Relaxed structures from a DFT study of interstitial Cu at the Lomer edge dislocation in Ge (Fd-3m)

They can include metastable forms and reference structures, such as a clean host or a free molecule. Learned potentials proposed many of the starting structures, and made any amorphous part.

The defect in the dipole's cell (CuGe560, charge -3), relaxed in r2SCAN:
561
Lattice="19.962 -20.1924 -2.0262 19.9653 20.1924 1.9898 0 0 16.0607" pbc="T T T"
Ge 28.544 -6.313 -0.055
Ge 32.648 -6.298 -0.051
Ge 30.596 -4.779 -0.085
Ge 20.064 -18.031 -0.015
Ge 22.165 -16.587 -0.022
Ge 18.204 -16.521 0
Ge 20.5 -12.266 -0.017
Ge 24.511 -12.274 -0.028
Ge 16.59 -12.209 -0.011
Ge 12.657 -12.086 -0.008
Ge 10.641 -10.763 -0.008
Ge 14.663 -10.764 -0.011
Ge 18.564 -10.792 -0.015
Ge 22.51 -10.821 -0.024
Ge 26.574 -10.848 -0.038
Ge 8.647 -6.769 -0.008
Ge 12.647 -6.768 -0.012
Ge 16.527 -6.604 -0.014
Ge 20.405 -6.496 -0.02
Ge 24.433 -6.458 -0.03
Ge 10.646 -5.473 -0.011
Ge 6.782 -5.262 -0.008
Ge 14.513 -5.261 -0.014
Ge 18.369 -5.059 -0.018
Ge 22.344 -5.036 -0.025
Ge 26.392 -4.953 -0.033
Ge 34.813 -4.943 -0.032
Ge 9.405 -1.306 -0.011
Ge 11.899 -1.305 -0.012
Ge 5.642 -0.82 -0.006
Ge 15.662 -0.82 -0.018
Ge 1.621 -0.743 0
Ge 19.682 -0.749 -0.021
Ge 23.708 -0.695 -0.025
Ge 37.524 -0.683 -0.03
Ge 27.768 -0.547 -0.039
Ge 33.545 -0.466 0.021
Ge 19.689 -19.44 1.991
Ge 22.345 -15.155 1.986
Ge 18.375 -15.114 2.007
Ge 20.41 -13.687 1.994
Ge 24.435 -13.739 1.979
Ge 16.522 -13.58 1.999
Ge 10.645 -9.424 1.999
Ge 14.666 -9.422 1.996
Ge 18.567 -9.396 1.993
Ge 22.511 -9.37 1.984
Ge 26.576 -9.348 1.97
Ge 30.607 -9.329 1.964
Ge 8.629 -8.102 2
Ge 12.659 -8.1 1.996
Ge 16.592 -7.977 1.994
Ge 20.5 -7.923 1.988
Ge 24.511 -7.92 1.978
Ge 28.582 -7.823 1.959
Ge 10.651 -4.169 1.996
Ge 6.872 -3.899 1.999
Ge 14.432 -3.897 1.994
Ge 18.187 -3.642 1.989
Ge 22.159 -3.606 1.983
Ge 26.26 -3.493 1.978
Ge 34.97 -3.486 1.982
Ge 30.627 -3.214 1.958
Ge 8.877 -2.596 1.997
Ge 12.425 -2.597 1.995
Ge 5.191 -2.217 2.001
Ge 16.116 -2.215 1.99
Ge 20.061 -2.151 1.987
Ge 24.068 -2.109 1.983
Ge 37.16 -2.102 1.975
Ge 28.225 -1.957 1.979
Ge 33.03 -1.931 2.002
Ge 8.283 1.974 1.998
Ge 13.02 1.973 1.991
Ge 4.118 2.115 2.006
Ge 17.177 2.115 1.985
Ge 21.186 2.156 1.985
Ge 25.124 2.231 1.989
Ge 36.109 2.265 2.015
Ge 28.836 2.595 1.98
Ge 32.382 2.609 1.988
Ge 10.651 3.246 1.993
Ge 6.311 3.498 1.999
Ge 14.987 3.504 1.988
Ge 19.087 3.611 1.986
Ge 23.057 3.653 1.988
Ge 26.825 3.896 1.984
Ge 34.39 3.91 1.988
Ge 30.603 4.176 1.986
Ge 8.625 7.829 1.991
Ge 12.664 7.832 1.987
Ge 16.736 7.927 1.987
Ge 20.75 7.928 1.985
Ge 24.659 7.981 1.984
Ge 28.592 8.105 1.984
Ge 10.643 9.343 1.983
Ge 14.672 9.355 1.986
Ge 18.739 9.377 1.987
Ge 22.686 9.401 1.985
Ge 26.586 9.426 1.984
Ge 24.733 13.588 1.984
Ge 16.815 13.747 1.993
Ge 20.852 13.703 1.989
Ge 22.892 15.136 1.986
Ge 18.912 15.163 1.99
Ge 20.054 -18.035 3.999
Ge 22.156 -16.592 3.99
Ge 18.181 -16.541 4.008
Ge 20.502 -12.263 4
Ge 24.511 -12.275 3.986
Ge 16.589 -12.208 4.005
Ge 12.656 -12.084 4.008
Ge 10.641 -10.762 4.008
Ge 14.662 -10.763 4.004
Ge 18.565 -10.792 4.001
Ge 22.512 -10.82 3.993
Ge 26.576 -10.848 3.978
Ge 8.648 -6.769 4.008
Ge 12.648 -6.767 4.004
Ge 16.529 -6.604 4.001
Ge 20.409 -6.496 3.995
Ge 24.439 -6.457 3.986
Ge 28.565 -6.306 3.968
Ge 32.657 -6.307 3.977
Ge 10.647 -5.472 4.005
Ge 6.782 -5.262 4.007
Ge 14.515 -5.261 4.002
Ge 18.372 -5.059 3.997
Ge 22.35 -5.036 3.991
Ge 26.406 -4.956 3.982
Ge 34.814 -4.951 3.985
Ge 30.618 -4.766 3.981
Ge 9.405 -1.307 4.004
Ge 11.899 -1.305 4.003
Ge 5.638 -0.821 4.009
Ge 15.665 -0.821 3.998
Ge 19.686 -0.75 3.994
Ge 1.609 -0.745 4.015
Ge 23.714 -0.697 3.992
Ge 37.501 -0.688 3.985
Ge 27.808 -0.552 3.989
Ge 33.415 -0.536 4.015
Ge 7.868 0.557 4.005
Ge 13.436 0.56 3.999
Ge 3.764 0.698 4.013
Ge 17.537 0.703 3.993
Ge 21.563 0.753 3.992
Ge 25.583 0.833 3.994
Ge 35.638 0.846 4.004
Ge 29.358 1.306 3.992
Ge 31.856 1.312 3.993
Ge 10.648 4.78 3.999
Ge 6.446 4.96 4.006
Ge 14.846 4.963 3.995
Ge 18.902 5.041 3.993
Ge 22.878 5.066 3.995
Ge 26.74 5.263 3.991
Ge 34.472 5.271 3.994
Ge 30.605 5.477 3.995
Ge 8.601 6.314 3.999
Ge 12.693 6.318 3.995
Ge 16.814 6.463 3.994
Ge 20.842 6.502 3.995
Ge 24.725 6.607 3.992
Ge 28.604 6.773 3.993
Ge 32.604 6.775 3.991
Ge 18.741 10.829 3.996
Ge 22.688 10.798 3.993
Ge 26.589 10.769 3.992
Ge 14.672 10.856 3.994
Ge 24.663 12.216 3.992
Ge 16.741 12.28 3.998
Ge 20.755 12.274 3.995
Ge 12.665 12.38 3.986
Ge 19.106 16.596 3.999
Ge 23.083 16.554 3.994
Ge 21.208 18.043 3.996
Ge 19.682 -19.442 6.006
Ge 22.339 -15.161 5.996
Ge 18.366 -15.123 6.011
Ge 20.403 -13.694 6.004
Ge 24.428 -13.749 5.986
Ge 16.518 -13.583 6.012
Ge 10.644 -9.424 6.015
Ge 14.665 -9.421 6.011
Ge 18.567 -9.395 6.007
Ge 22.513 -9.369 6
Ge 26.576 -9.351 5.984
Ge 30.606 -9.334 5.982
Ge 8.629 -8.101 6.016
Ge 12.659 -8.1 6.012
Ge 16.592 -7.977 6.009
Ge 20.501 -7.922 6.003
Ge 24.513 -7.92 5.994
Ge 28.583 -7.824 5.976
Ge 10.649 -4.169 6.012
Ge 6.87 -3.898 6.014
Ge 14.432 -3.896 6.01
Ge 18.189 -3.642 6.004
Ge 22.164 -3.607 5.999
Ge 26.268 -3.501 5.994
Ge 34.944 -3.492 5.997
Ge 30.603 -3.244 5.991
Ge 8.875 -2.595 6.012
Ge 12.424 -2.596 6.011
Ge 5.186 -2.217 6.016
Ge 16.117 -2.216 6.006
Ge 20.065 -2.152 6.002
Ge 24.074 -2.111 6
Ge 37.142 -2.107 5.991
Ge 28.234 -1.966 5.996
Ge 32.974 -1.963 6.012
Ge 8.281 1.972 6.012
Ge 13.021 1.972 6.005
Ge 4.113 2.113 6.02
Ge 17.179 2.114 5.999
Ge 21.188 2.156 6
Ge 25.135 2.223 6.003
Ge 36.074 2.231 6.011
Ge 28.831 2.596 6
Ge 32.378 2.599 6.003
Ge 10.651 3.243 6.006
Ge 6.308 3.496 6.012
Ge 14.989 3.503 6.002
Ge 19.09 3.609 6.001
Ge 23.063 3.648 6.002
Ge 26.824 3.899 5.999
Ge 34.383 3.904 6.001
Ge 30.603 4.173 6.003
Ge 8.626 7.828 6.006
Ge 12.665 7.831 6.002
Ge 16.738 7.926 6.002
Ge 20.749 7.93 6.001
Ge 24.66 7.981 6
Ge 28.592 8.106 6
Ge 10.646 9.343 6
Ge 14.674 9.353 6.001
Ge 18.74 9.377 6.003
Ge 22.686 9.401 6.001
Ge 26.586 9.427 6
Ge 24.733 13.588 5.999
Ge 16.82 13.743 6.009
Ge 20.853 13.702 6.004
Ge 22.892 15.136 6.001
Ge 18.912 15.162 6.006
Ge 20.055 -18.035 8.013
Ge 22.158 -16.59 8.006
Ge 18.182 -16.541 8.015
Ge 20.497 -12.267 8.011
Ge 24.5 -12.29 7.99
Ge 16.588 -12.209 8.018
Ge 12.656 -12.085 8.022
Ge 26.56 -10.875 7.977
Ge 10.641 -10.763 8.022
Ge 14.662 -10.764 8.019
Ge 18.563 -10.793 8.014
Ge 22.508 -10.825 8.004
Ge 8.646 -6.769 8.023
Ge 12.647 -6.767 8.019
Ge 16.528 -6.604 8.016
Ge 20.408 -6.496 8.01
Ge 24.437 -6.459 8.002
Ge 28.557 -6.321 7.988
Ge 32.648 -6.312 7.993
Ge 10.646 -5.472 8.02
Ge 6.78 -5.261 8.023
Ge 14.514 -5.261 8.017
Ge 18.371 -5.059 8.013
Ge 22.349 -5.037 8.008
Ge 26.405 -4.96 8.003
Ge 34.804 -4.952 8.005
Ge 30.605 -4.772 7.995
Ge 9.403 -1.306 8.02
Ge 11.898 -1.304 8.018
Ge 5.635 -0.822 8.024
Ge 15.665 -0.821 8.012
Ge 1.604 -0.746 8.03
Ge 19.687 -0.75 8.009
Ge 23.716 -0.7 8.009
Ge 37.492 -0.693 8.001
Ge 27.821 -0.565 8.015
Ge 33.381 -0.562 8.035
Ge 7.865 0.558 8.02
Ge 13.437 0.56 8.014
Ge 3.76 0.697 8.027
Ge 17.537 0.703 8.008
Ge 21.565 0.753 8.007
Ge 25.59 0.823 8.008
Ge 35.616 0.827 8.014
Ge 29.354 1.306 8.01
Ge 31.85 1.31 8.011
Ge 10.648 4.776 8.012
Ge 6.444 4.956 8.019
Ge 14.848 4.96 8.008
Ge 18.902 5.04 8.007
Ge 22.878 5.067 8.007
Ge 26.74 5.263 8.008
Ge 34.469 5.267 8.007
Ge 30.604 5.477 8.009
Ge 8.601 6.308 8.012
Ge 12.695 6.313 8.008
Ge 16.817 6.46 8.008
Ge 20.842 6.502 8.008
Ge 24.726 6.607 8.007
Ge 28.604 6.773 8.008
Ge 32.604 6.775 8.005
Ge 14.676 10.849 8.012
Ge 18.742 10.828 8.012
Ge 22.688 10.798 8.009
Ge 26.588 10.769 8.007
Ge 24.662 12.216 8.007
Ge 16.741 12.278 8.016
Ge 20.755 12.274 8.011
Ge 12.669 12.37 8.009
Ge 19.095 16.594 8.016
Ge 23.077 16.553 8.009
Ge 21.2 18.041 8.012
Ge 19.689 -19.439 10.021
Ge 22.343 -15.157 10.014
Ge 18.368 -15.123 10.023
Ge 20.405 -13.693 10.018
Ge 24.432 -13.742 10.007
Ge 16.521 -13.582 10.026
Ge 10.643 -9.425 10.03
Ge 14.664 -9.422 10.026
Ge 18.564 -9.397 10.021
Ge 22.506 -9.374 10.011
Ge 26.55 -9.388 9.974
Ge 30.6 -9.346 9.989
Ge 8.628 -8.102 10.03
Ge 12.657 -8.1 10.027
Ge 16.59 -7.977 10.023
Ge 20.497 -7.925 10.017
Ge 24.506 -7.929 10.006
Ge 28.544 -7.89 9.958
Ge 10.649 -4.169 10.027
Ge 6.869 -3.898 10.03
Ge 14.431 -3.896 10.025
Ge 18.186 -3.642 10.02
Ge 22.159 -3.607 10.015
Ge 26.262 -3.503 10.013
Ge 34.938 -3.492 10.018
Ge 30.588 -3.304 10.038
Ge 8.874 -2.595 10.027
Ge 12.423 -2.596 10.026
Ge 5.186 -2.217 10.032
Ge 16.115 -2.216 10.021
Ge 20.062 -2.152 10.017
Ge 24.071 -2.113 10.016
Ge 37.138 -2.109 10.009
Ge 28.239 -1.983 10.022
Ge 32.956 -1.98 10.047
Ge 8.28 1.973 10.027
Ge 13.02 1.973 10.02
Ge 4.112 2.114 10.034
Ge 17.177 2.115 10.015
Ge 21.185 2.156 10.014
Ge 25.128 2.227 10.009
Ge 36.077 2.233 10.013
Ge 28.831 2.596 10.02
Ge 32.376 2.598 10.02
Ge 10.65 3.243 10.022
Ge 6.307 3.496 10.028
Ge 14.988 3.504 10.018
Ge 19.087 3.611 10.016
Ge 23.059 3.65 10.012
Ge 26.823 3.898 10.015
Ge 34.382 3.903 10.014
Ge 30.603 4.173 10.016
Ge 8.624 7.82 10.016
Ge 12.666 7.824 10.014
Ge 16.741 7.921 10.014
Ge 20.75 7.929 10.017
Ge 24.66 7.981 10.015
Ge 28.592 8.105 10.015
Ge 10.646 9.331 10.013
Ge 14.679 9.343 10.014
Ge 18.739 9.377 10.02
Ge 22.686 9.401 10.016
Ge 26.586 9.427 10.015
Ge 24.731 13.589 10.015
Ge 16.814 13.744 10.026
Ge 20.85 13.702 10.019
Ge 22.89 15.136 10.017
Ge 18.908 15.161 10.023
Ge 28.538 -6.38 11.924
Ge 20.062 -18.031 12.028
Ge 22.162 -16.588 12.023
Ge 18.19 -16.535 12.031
Ge 20.499 -12.267 12.027
Ge 24.508 -12.278 12.015
Ge 16.589 -12.21 12.033
Ge 12.657 -12.086 12.037
Ge 26.57 -10.855 12.005
Ge 10.641 -10.764 12.037
Ge 14.662 -10.764 12.034
Ge 18.564 -10.793 12.03
Ge 22.509 -10.823 12.021
Ge 8.645 -6.769 12.038
Ge 12.645 -6.767 12.034
Ge 16.525 -6.605 12.031
Ge 20.402 -6.498 12.024
Ge 24.43 -6.462 12.012
Ge 32.603 -6.314 11.98
Ge 10.645 -5.472 12.035
Ge 6.779 -5.261 12.038
Ge 14.512 -5.261 12.032
Ge 18.367 -5.059 12.027
Ge 22.341 -5.04 12.022
Ge 26.405 -4.981 12.007
Ge 34.776 -4.952 12.024
Ge 30.526 -4.862 12.017
Ge 9.403 -1.306 12.035
Ge 11.898 -1.305 12.033
Ge 5.638 -0.82 12.039
Ge 15.662 -0.821 12.028
Ge 1.61 -0.743 12.044
Ge 19.681 -0.748 12.023
Ge 23.708 -0.694 12.019
Ge 37.5 -0.687 12.013
Ge 27.788 -0.549 12.017
Ge 33.417 -0.533 12.044
Ge 7.867 0.559 12.035
Ge 13.435 0.561 12.029
Ge 3.763 0.698 12.042
Ge 17.534 0.704 12.023
Ge 21.559 0.754 12.022
Ge 25.577 0.834 12.011
Ge 35.634 0.842 12.016
Ge 29.353 1.298 12.027
Ge 31.852 1.308 12.029
Ge 10.648 4.778 12.028
Ge 6.444 4.958 12.035
Ge 14.847 4.963 12.025
Ge 18.902 5.04 12.024
Ge 22.879 5.065 12.021
Ge 26.74 5.262 12.023
Ge 34.473 5.268 12.019
Ge 30.606 5.477 12.023
Ge 8.599 6.311 12.029
Ge 12.693 6.316 12.026
Ge 16.815 6.462 12.025
Ge 20.843 6.501 12.024
Ge 24.725 6.607 12.022
Ge 28.605 6.771 12.022
Ge 32.605 6.774 12.019
Ge 14.673 10.842 12.018
Ge 18.738 10.831 12.028
Ge 22.686 10.798 12.024
Ge 26.587 10.769 12.022
Ge 24.661 12.215 12.022
Ge 16.734 12.28 12.033
Ge 20.753 12.274 12.026
Ge 12.668 12.355 12.021
Ge 19.093 16.595 12.032
Ge 23.076 16.554 12.025
Ge 21.199 18.041 12.028
Cu 29.972 -3.667 13.915
Ge 19.704 -19.438 14.037
Ge 22.345 -15.155 14.031
Ge 18.37 -15.12 14.041
Ge 20.406 -13.691 14.035
Ge 24.434 -13.739 14.024
Ge 16.522 -13.581 14.043
Ge 10.644 -9.425 14.045
Ge 14.665 -9.422 14.041
Ge 18.565 -9.397 14.037
Ge 22.509 -9.371 14.029
Ge 26.573 -9.351 14.013
Ge 30.599 -9.329 14.011
Ge 8.629 -8.102 14.045
Ge 12.658 -8.101 14.042
Ge 16.591 -7.978 14.039
Ge 20.498 -7.923 14.033
Ge 24.509 -7.922 14.022
Ge 28.57 -7.826 13.984
Ge 10.649 -4.169 14.042
Ge 6.871 -3.898 14.045
Ge 14.43 -3.896 14.04
Ge 18.18 -3.643 14.034
Ge 22.143 -3.607 14.027
Ge 26.224 -3.505 14.014
Ge 34.97 -3.471 14.031
Ge 8.876 -2.595 14.043
Ge 12.423 -2.596 14.041
Ge 5.191 -2.216 14.047
Ge 16.112 -2.215 14.036
Ge 20.051 -2.151 14.032
Ge 24.046 -2.112 14.026
Ge 37.163 -2.104 14.021
Ge 28.17 -1.966 14.012
Ge 8.283 1.974 14.043
Ge 13.019 1.974 14.036
Ge 4.117 2.115 14.05
Ge 17.177 2.115 14.03
Ge 21.186 2.157 14.03
Ge 25.13 2.224 14.026
Ge 36.09 2.243 14.025
Ge 28.835 2.596 14.033
Ge 32.382 2.604 14.032
Ge 10.65 3.246 14.037
Ge 6.31 3.498 14.043
Ge 14.987 3.504 14.033
Ge 19.088 3.611 14.032
Ge 23.062 3.648 14.029
Ge 26.824 3.896 14.03
Ge 34.388 3.907 14.028
Ge 30.605 4.175 14.032
Ge 8.624 7.825 14.035
Ge 12.663 7.83 14.032
Ge 16.737 7.925 14.032
Ge 20.749 7.929 14.031
Ge 24.659 7.98 14.03
Ge 28.592 8.104 14.03
Ge 10.642 9.339 14.032
Ge 14.673 9.351 14.032
Ge 18.739 9.377 14.034
Ge 22.685 9.401 14.031
Ge 26.586 9.426 14.03
Ge 24.73 13.589 14.029
Ge 20.846 13.703 14.034
Ge 16.799 13.753 14.043
Ge 22.888 15.136 14.032
Ge 18.903 15.163 14.04
Ge 33.086 -1.869 14.103
Ge 30.756 -2.069 15.367
Ge 13.435 0.561 16.045
Ge 17.534 0.704 16.039
Ge 21.559 0.754 16.037
Ge 25.569 0.843 16.045
Ge 29.361 1.291 16.035
Ge 31.879 1.308 16.042
Ge 10.647 4.78 16.045
Ge 14.846 4.963 16.04
Ge 18.901 5.042 16.039
Ge 22.879 5.065 16.037
Ge 26.74 5.262 16.037
Ge 34.474 5.268 16.037
Ge 30.606 5.478 16.038
Ge 8.6 6.313 16.046
Ge 12.693 6.317 16.041
Ge 16.814 6.463 16.041
Ge 20.843 6.501 16.039
Ge 24.726 6.607 16.037
Ge 28.604 6.772 16.038
Ge 32.606 6.774 16.036
Ge 18.739 10.831 16.042
Ge 22.686 10.798 16.038
Ge 26.588 10.768 16.037
Ge 14.667 10.855 16.039
Ge 24.662 12.215 16.037
Ge 16.735 12.28 16.044
Ge 20.753 12.275 16.041
Ge 12.658 12.377 16.024
Ge 19.111 16.6 16.046
Ge 23.084 16.554 16.039
Ge 21.212 18.043 16.042
Ge 7.87 0.559 16.051
Ge 3.77 0.7 16.058
Ge 35.705 0.897 16.072
Ge 6.446 4.959 16.052
